Relaxed structures: amorphous SiO2/HfO2 with an oxide layer of 75% Sm and 25% Bi

Each slab has the added oxide between SiO2 below and HfO2 above. Learned potentials melted, quenched and relaxed it. DFT then relaxed only its middle, for up to 12 steps.

A slab (Bi2Hf24O108Si24Sm6), relaxed in r2SCAN:
164
Lattice="10.5 0 0 0 10.5 0 0 0 29" pbc="T T F"
O 4.016 4.548 5.124
O 1.372 5.433 5.243
O 9.2 5.596 5.196
O 5.059 8.904 5.205
O 6.581 5.103 5.33
O 3.246 7.139 5.303
O 7.426 7.683 5.369
O 7.062 10.428 5.442
O 5.934 2.507 5.488
O 8.515 2.015 5.591
O 2.529 9.743 5.582
Si 2.9 5.617 5.711
O 0.161 3.307 5.764
Si 5.436 4.038 5.795
Si 7.759 6.128 5.778
O 0.315 0.647 5.894
Si 0.003 4.905 5.917
Si 3.629 8.592 5.875
Si 6.535 8.962 5.871
Si 7.073 1.446 6.021
Si 9.963 1.967 6.294
Si 1.467 10.311 6.667
O 2.956 5.472 7.337
O 5.168 4.098 7.411
O 7.894 6.068 7.389
O 0.84 8.974 7.385
O 10.377 5.223 7.516
O 3.792 8.636 7.511
O 6.391 8.9 7.51
O 7.075 1.338 7.64
O 2.117 0.875 7.741
O 9.82 1.981 7.914
O 5.305 6.587 7.87
Si 4.356 5.309 8.135
O 4.625 1.343 8.219
Si 5.158 8.145 8.253
O 8.989 10.036 8.273
Si 9.157 5.873 8.369
Si 8.621 1.072 8.55
Si 10.203 8.917 8.61
O 9.59 7.43 8.662
Si 3.166 1.118 8.95
Si 6.054 1.488 9.153
O 2.942 2.605 9.663
O 4.091 4.984 9.684
O 7.777 1.653 9.764
O 8.986 5.151 9.783
O 5.063 8.151 9.838
O 5.636 2.858 10.006
O 0.228 9.38 10.028
O 3.035 0.029 10.101
O 5.868 0.2 10.161
Si 4.119 3.48 10.316
Si 8.907 5.127 11.404
Si 4.559 7.984 11.356
O 3.008 7.936 11.633
Sm 1.669 9.702 11.566
Si 6.026 0.002 11.743
O 7.734 6.201 11.825
O 4.215 3.605 11.905
O 8.537 3.677 11.9
O 5.126 6.606 12.049
O 7.55 0.38 12.223
O 10.249 5.642 12.212
O 5.46 9.075 12.177
Sm 6.545 3.007 12.38
O 5.174 1.073 12.627
O 2.18 1.074 12.868
Si 6.517 6.308 12.874
O 1.603 3.864 13.059
O 9.118 8.892 13.117
O 9.981 0.932 13.305
Si 8.717 10.421 13.276
Sm 3.569 5.122 13.368
O 6.059 4.905 13.542
Si 0.546 5.049 13.501
Hf 3.751 0.673 14.088
Hf 0.958 2.155 14.055
O 6.789 7.28 14.122
O 1.457 6.193 14.208
O 3.153 9.391 14.306
O 7.303 2.603 14.541
O 10.149 4.098 14.493
Bi 8.89 7.418 14.733
O 7.977 0.082 14.782
O 2.569 1.812 15.256
O 4.085 4.32 15.287
Si 6.979 1.261 15.435
O 5.376 1.05 15.513
O 0.095 9.04 15.529
Sm 2.124 8.03 15.634
Hf 8.714 3.488 15.846
O 10.343 1.974 15.933
O 7.973 5.244 15.902
Sm 5.757 5.664 16.02
O 4.075 7.175 16.43
O 8.071 8.369 16.363
Hf 9.693 10.471 16.447
O 7.853 1.604 16.752
Sm 3.941 2.659 16.996
O 0.924 0.475 17.598
O 5.439 4.152 17.724
O 2.052 3.562 17.85
O 9.372 3.74 17.789
O 2.398 8.694 17.874
Hf 0.457 2.473 18.06
O 5.774 9.363 18.08
O 8.953 9.859 18.15
O 6.165 6.714 18.294
Hf 4.287 7.993 18.261
Hf 7.664 8.155 18.303
O 3.848 1.083 18.759
O 8.931 6.703 18.874
Hf 1.881 10.093 19.294
Bi 2.137 5.252 19.445
Hf 9.018 4.897 19.492
Hf 5.461 5.07 19.472
O 3.975 6.515 19.549
Hf 5.415 0.189 19.571
O 7.047 1.338 19.627
O 10.447 1.466 19.677
Hf 8.751 0.413 19.808
O 0.289 4.031 19.988
O 3.77 3.979 20.013
O 7.253 4.219 20.012
O 3.802 9.255 20.008
O 0.369 9.21 20.076
O 7.387 9.186 20.092
O 2.033 5.139 21.682
O 5.535 5.14 21.681
O 9.033 5.139 21.68
O 2.032 10.391 21.694
O 5.535 10.39 21.691
O 9.031 10.39 21.696
O 2.033 2.61 21.881
O 5.53 2.611 21.882
O 9.031 2.611 21.882
O 2.033 7.865 21.886
O 5.532 7.863 21.885
O 9.033 7.864 21.886
Hf 0.283 3.725 22.163
Hf 3.782 3.724 22.165
Hf 7.281 3.726 22.163
Hf 0.283 8.978 22.178
Hf 3.783 8.976 22.176
Hf 7.282 8.977 22.177
Hf 2.032 1.141 23.276
Hf 5.532 1.139 23.275
Hf 9.031 1.143 23.277
Hf 2.032 6.386 23.268
Hf 5.532 6.386 23.268
Hf 9.032 6.385 23.268
O 0.282 5.09 23.638
O 3.783 5.09 23.638
O 7.285 5.091 23.638
O 3.786 10.342 23.65
O 0.282 2.287 23.693
O 3.78 2.284 23.696
O 7.28 2.287 23.694
O 0.282 7.531 23.697
O 3.781 7.53 23.698
O 7.28 7.531 23.697
O 0.283 10.345 23.653
O 7.28 10.344 23.652

A slab (Bi2Hf24O108Si24Sm6), relaxed in r2SCAN:
164
Lattice="10.5 0 0 0 10.5 0 0 0 30" pbc="T T F"
O 4.233 2.712 5.522
O 6.726 3.791 5.452
O 1.91 1.123 5.911
O 9.252 4.657 5.948
Si 5.255 3.833 6.137
O 4.84 5.424 6.116
O 0.233 6.815 6.265
O 0.331 9.541 6.287
Si 3.357 1.663 6.438
Si 7.985 3.82 6.48
O 4.16 0.255 6.666
O 8.543 8.26 6.741
O 8.288 2.269 6.798
Si 10.364 5.351 6.903
Si 10.164 8.204 6.9
Si 1.011 0.326 7.013
O 1.026 4.237 7.046
O 6.202 9.382 7.14
O 4.175 7.852 7.272
Si 4.406 6.244 7.481
Si 4.647 9.438 7.519
O 10.489 1.35 7.718
O 2.946 2.609 7.719
O 5.408 3.419 7.734
Si 7.622 9.087 7.793
O 7.623 4.59 7.87
O 3.037 5.492 7.872
Si 8.918 1.454 8.037
Si 2.288 4.052 8.047
O 8.337 10.475 8.13
O 1.908 10.267 8.237
O 9.9 5.67 8.436
O 10.433 8.205 8.514
Si 6.268 4.406 8.723
O 5.475 5.844 8.69
O 4.267 9.809 9.06
O 7.386 8.302 9.179
O 8.599 2.178 9.434
Si 10.288 6.881 9.441
Si 2.781 10.193 9.588
O 2.148 4.18 9.688
O 6.701 3.881 10.185
O 1.145 6.542 10.239
O 3.029 1.025 10.437
O 2.022 9.124 10.543
O 9.117 7.008 10.58
Si 7.69 7.772 10.636
Si 2.301 5.472 10.702
Si 7.869 2.835 10.774
O 3.773 6.22 10.755
O 6.49 6.853 11.181
O 9.248 3.486 11.417
O 7.848 9.164 11.528
O 9.592 0.898 11.635
O 1.27 2.353 11.684
Si 4.948 6.773 11.795
Si 2.589 1.457 11.95
O 7.055 2.119 11.997
Si 10.23 2.367 12.134
Si 1.504 9.162 12.077
O 1.954 5.029 12.229
O 10.379 9.048 12.225
O 4.677 8.311 12.322
Si 9.091 10.007 12.274
O 2.115 0.035 12.711
O 3.823 2.103 12.715
O 1.904 7.817 12.879
O 4.921 5.786 13.085
Sm 6.071 10.105 13.115
Sm 5.423 3.455 13.531
Bi 0.687 6.083 13.462
O 10.146 2.551 13.697
O 8.312 10.261 13.658
Sm 3.667 7.66 14.369
O 6.008 1.317 14.555
Sm 8.417 1.77 14.774
O 5.783 8.669 14.87
O 1.94 6.233 15.104
O 7.393 3.797 15.172
O 4.799 3.427 15.742
O 2.494 9.14 15.763
O 7.454 6.775 16.042
O 10.078 3.909 16.196
Si 6.103 7.722 16.155
O 10.009 1.227 16.341
O 4.751 6.788 16.25
O 9.924 8.31 16.328
O 1.897 2.144 16.355
Hf 5.582 1.72 16.516
Si 0.385 2.596 16.669
Hf 8.167 4.708 16.726
Hf 2.393 0.228 16.925
O 7.394 0.963 16.883
Sm 1.258 7.47 16.933
O 4.299 0.397 17.067
Bi 4.42 4.922 17.337
O 6.462 8.567 17.502
Hf 8.472 7.955 17.551
O 9.387 6.092 17.85
O 8.129 3.169 18.044
O 6.447 5.208 18.009
Hf 8.914 1.102 18.145
O 1.44 9.533 18.219
O 0.167 2.471 18.335
O 5.417 2.675 18.476
O 8.803 9.674 18.613
O 1.246 6.202 18.958
O 2.638 1.469 19.267
O 4.307 6.116 19.281
O 7.946 7.336 19.567
Hf 7.141 3.117 19.826
Hf 9.699 6.036 19.849
O 7.937 1.315 19.916
Sm 6.784 9.63 19.943
Hf 4.175 2.437 20.028
Hf 6.295 6.147 20.007
Hf 1.122 2.628 20.099
O 2.742 3.93 20.24
O 8.031 4.846 20.235
Hf 1.194 9.355 20.182
Hf 2.64 6.15 20.331
O 2.675 8.119 20.451
O 0.354 0.781 20.614
O 5.273 0.895 20.641
O 5.481 4.164 20.636
O 0.08 4.342 20.633
O 10.421 7.863 20.609
O 5.58 7.874 20.694
O 1.451 2.598 22.264
O 6.701 2.6 22.264
O 1.448 6.088 22.266
O 6.7 6.09 22.266
O 1.447 9.589 22.262
O 6.697 9.594 22.26
O 4.173 2.59 22.464
O 9.422 2.592 22.458
O 4.171 6.088 22.465
O 9.421 6.091 22.462
O 4.168 9.586 22.458
O 9.42 9.592 22.452
Hf 0.035 0.842 22.744
Hf 5.282 0.838 22.746
Hf 0.037 4.341 22.748
Hf 0.034 7.841 22.745
Hf 5.283 7.838 22.748
Hf 5.288 4.34 22.752
Hf 7.949 2.59 23.848
Hf 2.696 9.584 23.849
Hf 7.948 9.59 23.844
Hf 2.699 2.588 23.851
Hf 2.697 6.085 23.853
Hf 7.949 6.091 23.851
O 1.401 0.842 24.218
O 6.652 0.844 24.217
O 1.404 4.34 24.226
O 6.655 4.343 24.227
O 1.4 7.838 24.221
O 6.652 7.845 24.219
O 3.841 0.833 24.271
O 9.093 0.838 24.269
O 3.847 4.336 24.278
O 9.096 4.339 24.271
O 3.842 7.838 24.276
O 9.093 7.844 24.27

A slab (Bi2Hf24O108Si24Sm6), relaxed in r2SCAN:
164
Lattice="10.5 0 0 0 10.5 0 0 0 30" pbc="T T F"
O 2.177 1.953 5.229
O 4.917 3.121 5.491
O 10.025 1.533 5.647
O 7.594 2.522 5.744
O 1.139 9.95 5.749
O 7.888 10.375 5.876
Si 1.027 1.058 6.008
Si 3.613 2.255 6.002
O 4.228 0.771 6.176
Si 8.544 1.323 6.292
Si 6.32 3.353 6.328
O 6.665 4.953 6.336
O 7.317 7.693 6.274
O 0.892 7.412 6.488
O 9.104 5.886 6.609
O 3.289 8.769 6.627
O 0.946 4.78 6.83
Si 1.653 8.799 6.796
Si 7.544 6.204 6.916
Si 7.343 9.203 6.876
Si 0.102 6.146 7.138
Si 4.272 9.977 7.146
O 3.107 3.1 7.302
O 5.803 9.532 7.268
O 1.308 1.248 7.613
O 6.145 2.661 7.807
Si 2.081 4.221 7.838
O 8.712 1.345 7.937
O 3.034 5.487 8.193
O 8.376 9.32 8.156
O 1.35 9.315 8.338
O 3.615 0.023 8.531
O 7.179 6.339 8.495
Si 2.012 0.276 8.725
O 10.498 6.438 8.717
Si 8.544 0.18 9.06
O 1.408 3.688 9.202
Si 5.66 3.222 9.305
Si 3.651 5.508 9.666
O 4.189 3.919 9.759
O 6.729 4.275 9.844
O 7.253 0.223 10.02
Si 6.628 5.913 9.95
O 4.995 6.338 9.977
O 9.824 10.423 9.976
O 1.755 0.793 10.221
Si 0.663 6.303 10.22
O 5.518 1.996 10.349
O 2.317 6.027 10.466
O 10.127 2.36 10.612
Si 0.676 3.579 10.667
O 10.375 4.995 10.815
Si 0.23 0.866 10.917
Si 6.51 0.984 11.211
O 7.369 6.444 11.226
O 0.391 7.532 11.249
O 1.689 3.299 11.871
Sm 3.755 2.596 11.969
O 7.572 1.841 12.068
O 5.455 0.258 12.159
O 0.325 0.471 12.424
Si 0.924 7.396 12.817
O 4.535 4.267 13.135
Sm 8.58 6.046 13.069
O 2.467 7.637 13.078
Bi 4.487 7.126 13.223
O 0.421 5.929 13.286
O 7.476 4.087 13.531
O 3.232 1.228 13.607
Si 7.643 2.454 13.579
O 0.009 8.391 13.742
O 7.559 7.774 13.995
Hf 4.948 0.202 14.204
Sm 1.078 1.279 14.276
O 6.16 2.15 14.325
O 8.926 1.903 14.375
O 4.562 8.802 14.402
Hf 5.631 4.225 14.768
O 6.864 10.285 14.918
O 4.453 6.11 15.111
Si 7.499 8.817 15.203
O 9.445 5.126 15.26
Bi 1.08 5.287 15.404
Si 10.489 8.705 15.351
O 1.098 3.064 15.743
O 9.025 9.353 15.679
O 1.078 9.885 15.658
O 6.896 5.638 15.756
O 4.135 0.476 16.047
O 0.217 7.358 16.216
Si 8.258 4.886 16.328
Sm 8.188 1.184 16.433
O 4.747 3.656 16.435
O 7.698 3.394 16.49
O 6.771 8.276 16.531
Hf 5.395 6.924 16.775
Hf 4.551 1.901 17.287
Sm 2.622 9.531 17.406
O 0.812 4.99 17.697
O 6.47 1.669 17.847
O 9.968 1.689 17.782
Hf 0.945 3.002 17.793
O 8.603 5.344 17.842
O 2.619 1.904 17.867
O 4.224 8.118 17.916
Hf 10.211 6.69 18.374
O 5.494 5.974 18.473
O 1.3 7.961 18.511
O 8.699 7.927 18.553
O 4.419 0.353 18.748
Sm 6.755 4.066 18.851
O 1.19 0.015 19.18
O 8.117 0.023 19.271
Hf 6.279 0.793 19.708
O 4.929 2.654 19.743
Hf 9.849 0.94 19.755
Hf 2.837 1.005 19.82
O 1.177 2.557 19.862
O 8.296 2.606 19.897
Hf 4.793 7.694 19.948
O 6.131 9.326 20.183
Hf 8.103 8.546 20.259
O 10.291 6.739 20.399
Hf 1.285 8.581 20.398
O 3.101 9.495 20.395
O 3.104 6.805 20.518
O 6.655 6.87 20.544
O 9.955 9.518 20.691
O 6.595 4.226 21.285
O 3.074 4.206 21.431
O 10.072 4.236 21.449
O 6.496 1.585 21.596
O 3.091 1.73 21.646
O 10.034 1.688 21.652
Hf 4.815 3.264 21.824
Hf 8.366 3.242 21.854
Hf 1.313 3.304 21.868
O 1.32 7.666 22.238
O 4.822 7.665 22.232
O 8.334 7.661 22.236
Hf 3.091 6.131 22.435
Hf 6.596 6.129 22.434
Hf 10.091 6.128 22.436
O 1.34 5.142 22.933
O 4.841 5.145 22.931
O 8.34 5.138 22.942
O 1.325 10.236 22.914
O 4.83 10.237 22.902
O 8.325 10.232 22.917
Hf 3.072 0.837 23.451
Hf 6.573 0.836 23.463
Hf 10.07 0.834 23.462
O 1.33 2.172 23.617
O 4.829 2.172 23.619
O 8.331 2.168 23.635
Hf 1.327 8.568 24.043
Hf 4.828 8.573 24.038
Hf 8.331 8.565 24.044
O 3.081 7.317 24.175
O 6.581 7.319 24.172
O 10.081 7.314 24.181
O 3.083 9.759 24.754
O 6.57 9.757 24.763
O 10.076 9.754 24.763

A slab (Bi2Hf24O108Si24Sm6), relaxed in r2SCAN:
164
Lattice="10.5 0 0 0 10.5 0 0 0 29" pbc="T T F"
O 7.251 0.693 5.105
O 0.292 7.362 5.136
O 4.544 0.043 5.189
O 9.718 9.804 5.221
O 3.735 7.748 5.33
O 1.915 9.595 5.261
O 5.562 2.706 5.579
O 0.119 4.393 5.554
Si 5.759 1.071 5.742
Si 0.486 8.895 5.705
Si 3.477 9.357 5.711
Si 8.717 0.44 5.837
O 9.642 1.796 5.835
O 4.323 5.068 5.835
Si 0.344 5.976 6.032
Si 3.5 6.407 6.292
Si 10.071 3.192 6.548
Si 5.507 4.121 6.451
O 1.92 6.02 6.51
O 6.832 5.11 6.582
O 9.479 6.137 6.962
O 5.866 0.78 7.338
O 8.721 3.647 7.313
O 0.529 8.757 7.34
O 3.595 9.379 7.339
O 8.28 10.356 7.309
Si 8.234 5.179 7.45
O 4.152 6.838 7.719
O 6.113 8.684 7.725
O 0.654 3.058 7.764
O 5.189 3.599 7.959
Si 6.819 10.139 7.992
Si 4.563 8.34 8.143
O 0.574 0.648 8.336
O 2.934 2.162 8.525
Si 0.458 9.596 8.712
Si 1.334 2.015 8.768
O 7.771 5.651 8.915
Si 4.045 3.233 9.096
O 3.25 4.611 9.505
O 1.683 8.965 9.604
O 9.651 9.429 9.592
O 6.886 10.193 9.597
O 4.312 8.789 9.69
O 1.015 2.217 10.348
Si 7.788 6.376 10.342
O 6.649 7.564 10.446
O 4.583 2.593 10.492
Si 2.937 8.498 10.519
O 9.242 7.075 10.557
O 3.113 6.933 10.836
Si 6.687 9.173 10.858
Si 3.08 5.327 10.96
Si 9.474 8.612 10.953
O 9.158 1.488 11.546
O 1.582 5.091 11.524
O 7.667 5.26 11.499
O 8.164 9.231 11.649
Si 0.165 1.889 11.684
O 4.206 4.677 11.94
O 2.739 9.305 11.921
O 0.162 8.712 12.025
O 5.816 9.857 11.989
Si 4.48 3.027 12.094
O 0.966 0.717 12.595
O 0.309 3.187 12.688
Si 1.349 9.627 12.696
O 5.796 2.463 12.834
Sm 7.456 0.936 12.852
Si 0.808 4.762 12.887
Si 8.296 5.328 13.01
O 9.952 5.674 12.979
O 3.329 2.489 13.108
O 8.083 3.932 13.752
O 7.764 6.647 13.761
Bi 5.848 8.095 14.035
O 1.674 4.771 14.237
O 1.255 9.034 14.187
O 8.516 9.859 14.385
Sm 1.452 2.39 14.617
O 4.371 6.839 14.604
Sm 9.641 7.776 14.552
Sm 4.73 1.763 14.972
O 5.632 10.129 15.011
O 2.69 0.592 15.214
O 7.151 1.656 15.23
O 5.466 3.959 15.668
Bi 7.573 3.731 15.825
Sm 3.582 5.28 15.792
Hf 7.447 10.258 15.934
O 10.317 2.033 16.062
O 9.768 6.201 16.105
O 7.058 8.14 16.103
Hf 1.776 9.618 16.101
O 2.945 3.034 16.258
O 10.493 8.699 16.53
O 3.01 8.267 16.703
O 8.5 0.361 17.581
Hf 10.238 7.046 17.748
O 1.517 0.464 17.793
O 4.565 1.069 17.773
O 7.517 5.438 17.751
Hf 10.02 1.728 17.936
O 1.673 5.92 17.864
Hf 6.695 7.26 17.866
Hf 2.904 2.154 18.027
O 4.721 6.312 17.957
O 8.857 3.147 18.544
Hf 3.007 7.464 18.501
O 8.548 7.792 18.556
O 1.052 2.971 18.746
O 6.082 9.044 18.691
O 3.423 3.808 19.042
O 1.069 8.274 18.968
Hf 4.917 0.011 19.442
Hf 1.476 4.75 19.513
Hf 8.088 4.655 19.486
Sm 8.194 9.809 19.515
Hf 4.977 4.969 19.632
O 3.403 9.06 19.595
O 6.378 3.668 19.707
O 10.119 5.66 19.685
Hf 1.531 10.081 19.657
O 10.214 0.582 19.892
O 3.04 1.042 20.022
O 6.576 0.804 20.135
O 3.07 6.116 20.123
O 6.56 6.305 20.053
O 1.353 4.955 21.714
O 4.853 4.953 21.712
O 8.35 4.956 21.715
O 1.355 10.206 21.711
O 4.852 10.202 21.712
O 8.35 10.205 21.709
O 1.353 2.232 21.907
O 4.852 2.229 21.907
O 8.352 2.231 21.906
O 1.352 7.48 21.905
O 4.852 7.478 21.907
O 8.351 7.48 21.906
Hf 3.102 1.115 22.198
Hf 6.602 1.115 22.197
Hf 10.102 1.118 22.194
Hf 3.101 6.364 22.195
Hf 6.601 6.364 22.198
Hf 10.101 6.366 22.198
Hf 1.354 3.7 23.298
Hf 4.853 3.699 23.296
Hf 8.352 3.7 23.297
Hf 4.853 8.948 23.296
Hf 1.353 8.951 23.294
Hf 8.352 8.951 23.293
O 3.102 2.55 23.724
O 6.603 2.55 23.723
O 10.102 2.552 23.722
O 3.103 4.992 23.668
O 6.6 4.991 23.67
O 10.102 4.994 23.67
O 3.101 7.8 23.72
O 6.602 7.8 23.722
O 10.102 7.803 23.721
O 3.101 10.241 23.669
O 6.603 10.242 23.668
O 10.101 10.244 23.663

A slab (Bi2Hf24O108Si24Sm6), relaxed in r2SCAN:
164
Lattice="10.5 0 0 0 10.5 0 0 0 29" pbc="T T F"
O 6.674 5.241 5.023
O 9.338 4.465 5.163
O 5.724 2.921 5.267
O 8.583 6.984 5.252
O 5.652 0.36 5.396
O 0.932 2.723 5.54
O 3.814 4.537 5.478
O 0.122 8.522 5.495
O 7.84 9.416 5.491
O 5.369 8.294 5.643
O 1.144 0.239 5.737
Si 5.435 4.437 5.722
Si 8.158 5.497 5.652
O 3.397 1.702 5.83
O 3.029 6.829 5.859
Si 9.041 8.372 5.909
Si 5.002 1.686 6.013
Si 0.051 3.935 6.117
Si 6.322 9.556 6.057
Si 1.845 1.586 6.24
O 1.177 5.092 6.34
Si 1.333 9.261 6.341
Si 2.759 5.348 6.441
O 2.973 9.179 6.384
Si 4.019 7.942 6.475
O 5.596 4.886 7.284
O 8.157 5.403 7.28
O 9.838 3.473 7.512
O 8.956 8.503 7.531
O 5.412 1.902 7.558
O 6.14 9.698 7.675
O 1.737 1.59 7.86
O 4.577 7.365 7.911
O 0.969 8.95 7.898
O 3.217 5.222 8.023
Si 8.679 4.283 8.33
Si 4.744 5.787 8.337
Si 9.995 9.21 8.543
O 9.903 0.354 8.593
O 7.448 3.324 8.789
Si 6.155 2.314 8.945
Si 0.802 1.106 9.088
Si 5.802 9.897 9.24
O 6.437 0.862 9.641
O 9.375 5.003 9.632
O 4.198 9.831 9.582
O 5.196 5.751 9.846
O 5.109 3.115 9.909
O 1.732 0.127 9.967
O 9.97 8.599 10.027
O 0.369 2.284 10.068
O 6.533 8.704 10.067
Si 2.978 9.85 10.664
Si 5.267 4.448 10.828
Si 10.015 5.304 11.106
O 2.084 8.498 11.118
O 0.606 6.554 11.177
Si 0.437 8.222 11.276
O 6.776 4.439 11.412
Si 6.128 8.312 11.598
Si 0.144 2.429 11.682
O 0.272 4.057 11.775
O 3.422 0.256 11.942
O 4.552 8.215 11.871
O 4.175 4.649 11.979
O 8.91 5.803 12.142
O 9.296 1.748 12.186
O 6.659 6.92 12.305
O 1.391 1.822 12.536
Si 7.39 5.482 12.518
Sm 2.866 6.449 12.469
O 10.374 8.86 12.627
O 6.78 9.449 12.582
Si 2.592 0.954 13.153
Sm 8.752 10.409 13.285
Bi 5.487 2.903 13.654
O 7.226 4.732 13.91
O 3.567 1.899 14.071
O 1.662 5.506 14.243
O 3.698 7.323 14.242
Sm 5.43 8.657 14.311
O 2.215 10.378 14.297
O 10.017 0.524 15.059
O 6.736 1.831 15.076
O 5.102 4.004 15.345
O 9.675 7.241 15.297
O 7.518 9.562 15.42
O 9.731 3.914 15.62
O 6.295 6.957 15.64
Sm 0.692 9.057 15.615
Hf 0.387 5.677 15.669
O 4.893 10.296 15.696
Sm 4.152 5.956 15.836
Hf 3.183 0.914 16.037
Sm 7.348 4.074 16.103
Hf 10.275 2.084 16.198
O 1.835 2.601 16.37
O 1.784 7.126 16.379
Hf 7.953 7.779 16.492
Hf 6.604 0.465 16.571
O 1.92 10.322 16.934
O 8.334 1.901 17.038
O 8.356 5.877 17.343
O 4.539 1.572 17.45
O 9.561 8.805 17.445
O 4.138 7.654 17.611
O 0.897 5.183 17.772
O 3.504 4.997 17.927
O 6.689 8.911 17.857
O 0.048 1.98 18.213
Hf 2.336 6.826 18.256
Bi 1.825 3.371 18.39
O 6.456 4.241 18.369
O 6.815 1.012 18.767
Hf 8.767 1.659 19.069
O 1.403 8.261 19.14
Hf 5.254 8.313 19.131
Hf 8.023 5.37 19.215
Hf 10.036 8.618 19.344
Hf 5.004 1.42 19.356
Hf 4.918 5.034 19.363
O 6.379 6.563 19.503
O 4.301 10.137 19.742
O 8.736 3.495 19.826
O 4.129 3.229 19.894
O 3.807 6.766 19.898
O 9.128 6.918 19.864
O 9.196 10.375 19.886
O 5.22 1.56 21.525
O 10.472 1.568 21.53
O 5.214 5.063 21.52
O 10.465 5.077 21.527
O 5.221 8.558 21.528
O 10.473 8.582 21.537
O 2.69 1.566 21.722
O 7.941 1.567 21.726
O 2.685 5.066 21.713
O 7.937 5.072 21.72
O 2.691 8.569 21.725
O 7.943 8.571 21.732
Hf 3.801 3.317 22.002
Hf 9.05 3.321 22.007
Hf 3.805 6.815 22.003
Hf 9.055 6.821 22.016
Hf 3.806 10.316 22.009
Hf 9.059 10.321 22.021
Hf 1.218 1.57 23.115
Hf 6.467 1.564 23.113
Hf 1.217 5.069 23.11
Hf 6.463 5.065 23.108
Hf 1.223 8.571 23.12
Hf 6.468 8.563 23.117
O 2.361 3.32 23.532
O 5.166 3.316 23.479
O 7.608 3.317 23.532
O 10.417 3.328 23.481
O 2.367 6.815 23.531
O 5.17 6.809 23.482
O 7.613 6.814 23.541
O 10.424 6.825 23.49
O 2.366 10.321 23.537
O 5.171 10.312 23.486
O 7.613 10.317 23.543
O 10.423 10.329 23.501

A slab (Bi2Hf24O108Si24Sm6), relaxed in r2SCAN:
164
Lattice="10.5 0 0 0 10.5 0 0 0 29" pbc="T T F"
O 9.456 5.36 5.059
O 6.75 5.894 5.08
O 4.896 7.964 5.055
O 4.37 0.25 5.355
O 1.628 4.806 5.441
O 0.571 7.324 5.355
O 4.18 5.397 5.513
O 2.514 9.02 5.456
Si 5.356 6.507 5.674
O 6.089 2.103 5.822
O 3.513 2.834 5.8
Si 0.357 5.767 5.794
Si 4.083 9.208 5.779
O 0.042 10.028 5.809
Si 8.049 5.33 5.886
Si 1.043 8.726 6.016
Si 3.06 4.377 6.114
Si 4.574 1.642 6.173
O 7.927 3.803 6.394
O 8.487 1.21 6.591
Si 7.349 2.369 6.802
Si 9.803 0.37 7.013
O 8.207 6.273 7.206
O 5.62 6.753 7.256
O 0.142 5.611 7.415
O 4.476 9.098 7.36
O 1.114 8.47 7.608
O 0.369 1.413 7.718
O 2.906 4.525 7.737
O 4.504 1.344 7.778
O 9.441 9.755 8.142
Si 4.758 7.742 8.194
O 6.78 2.412 8.338
Si 9.351 6.058 8.32
O 3.315 7.041 8.36
Si 0.017 8.71 8.766
O 8.701 4.651 8.955
Si 2.867 5.588 8.961
O 9.748 7.356 9.226
Si 0.898 0.97 9.25
Si 3.98 1.314 9.324
O 2.38 1.53 9.278
Si 7.533 3.562 9.329
O 5.74 7.907 9.464
O 0.798 9.846 9.706
O 1.493 5.672 9.837
O 6.368 4.46 9.989
O 3.921 5.197 10.124
O 4.255 0.007 10.186
O 4.552 2.596 10.171
O 0.078 1.838 10.338
O 8.11 2.74 10.597
Si 4.941 4.057 10.7
Si 6.248 7.762 10.995
O 9.857 5.001 11.194
Si 9.3 1.878 11.309
Si 0.923 5.252 11.318
O 8.774 0.357 11.435
O 7.466 6.798 11.38
O 6.65 9.298 11.497
O 4.893 7.557 11.853
O 1.804 4.199 12.149
Bi 8.088 4.942 12.234
Sm 4.352 9.819 12.245
O 5.038 4.377 12.258
O 1.077 6.601 12.34
Si 7.682 10.2 12.408
O 9.536 2.596 12.72
Sm 3.548 6.011 12.83
O 6.676 0.902 12.952
O 8.357 9.381 13.584
O 3.253 8.413 13.686
O 9.342 5.947 13.858
Si 0.429 6.441 13.859
O 4.334 1.34 13.989
Sm 0.689 3.066 14.084
O 1.725 1.097 14.285
Si 5.87 0.815 14.384
O 5.619 9.689 14.42
O 1.41 5.386 14.647
O 0.298 7.852 14.585
O 4.322 6.25 14.924
Si 3.108 1.234 15.119
Sm 8.334 7.856 15.058
Hf 4.344 8.321 15.303
O 6.436 1.588 15.632
Bi 1.149 9.384 15.862
O 3.362 10.308 15.894
O 2.958 2.579 16.048
O 9.982 3.047 15.999
O 6.287 7.798 16.233
Sm 2.96 5.363 16.417
O 2.74 7.819 16.519
O 9.535 8.652 16.718
Sm 6.263 2.418 17.668
Hf 10.134 2.665 17.832
O 4.391 3.943 17.83
O 1.385 3.98 17.914
O 1.163 1.332 18.051
O 4.447 1.25 18.12
O 8.376 1.61 18.128
O 4.434 6.478 18.111
O 8.196 6.57 18.121
O 1.114 6.61 18.245
Hf 6.355 7.702 18.204
O 1.203 9.124 18.166
Hf 2.888 2.591 18.309
Hf 9.898 7.909 18.506
O 4.767 8.966 18.557
Hf 2.892 7.935 18.652
O 7.536 9.167 18.777
O 9.707 4.156 19.24
O 6.537 4.135 19.333
Hf 4.659 5.109 19.593
Hf 1.114 5.167 19.635
Hf 1.094 0.06 19.69
Hf 4.501 0.089 19.714
Hf 8.262 0.293 19.668
Hf 8.111 5.318 19.706
O 9.868 9.408 19.835
O 2.909 4.035 19.888
O 6.358 1.063 20.069
O 2.848 1.39 20.113
O 6.326 6.606 20.093
O 2.804 9.388 20.057
O 9.994 1.404 20.186
O 2.858 6.559 20.164
O 9.877 6.551 20.191
O 1.127 0.167 21.803
O 4.637 0.167 21.804
O 8.128 0.165 21.807
O 1.127 5.417 21.803
O 4.634 5.418 21.805
O 8.128 5.415 21.807
O 1.126 2.691 21.996
O 4.629 2.692 21.998
O 8.126 2.69 22.003
O 1.129 7.942 21.995
O 4.631 7.942 21.999
O 8.129 7.941 22.001
Hf 2.879 1.578 22.287
Hf 6.378 1.575 22.292
Hf 9.876 1.575 22.29
Hf 2.879 6.828 22.287
Hf 6.38 6.825 22.291
Hf 9.878 6.827 22.289
Hf 1.128 4.162 23.385
Hf 4.629 4.162 23.387
Hf 8.128 4.161 23.39
Hf 1.13 9.412 23.386
Hf 4.632 9.412 23.388
Hf 8.131 9.411 23.39
O 2.88 0.204 23.756
O 6.379 0.202 23.766
O 9.879 0.204 23.762
O 2.877 3.014 23.811
O 6.376 3.011 23.817
O 9.879 3.013 23.814
O 2.877 5.454 23.757
O 6.378 5.452 23.764
O 9.877 5.454 23.761
O 2.88 8.264 23.812
O 6.38 8.261 23.817
O 9.882 8.263 23.813
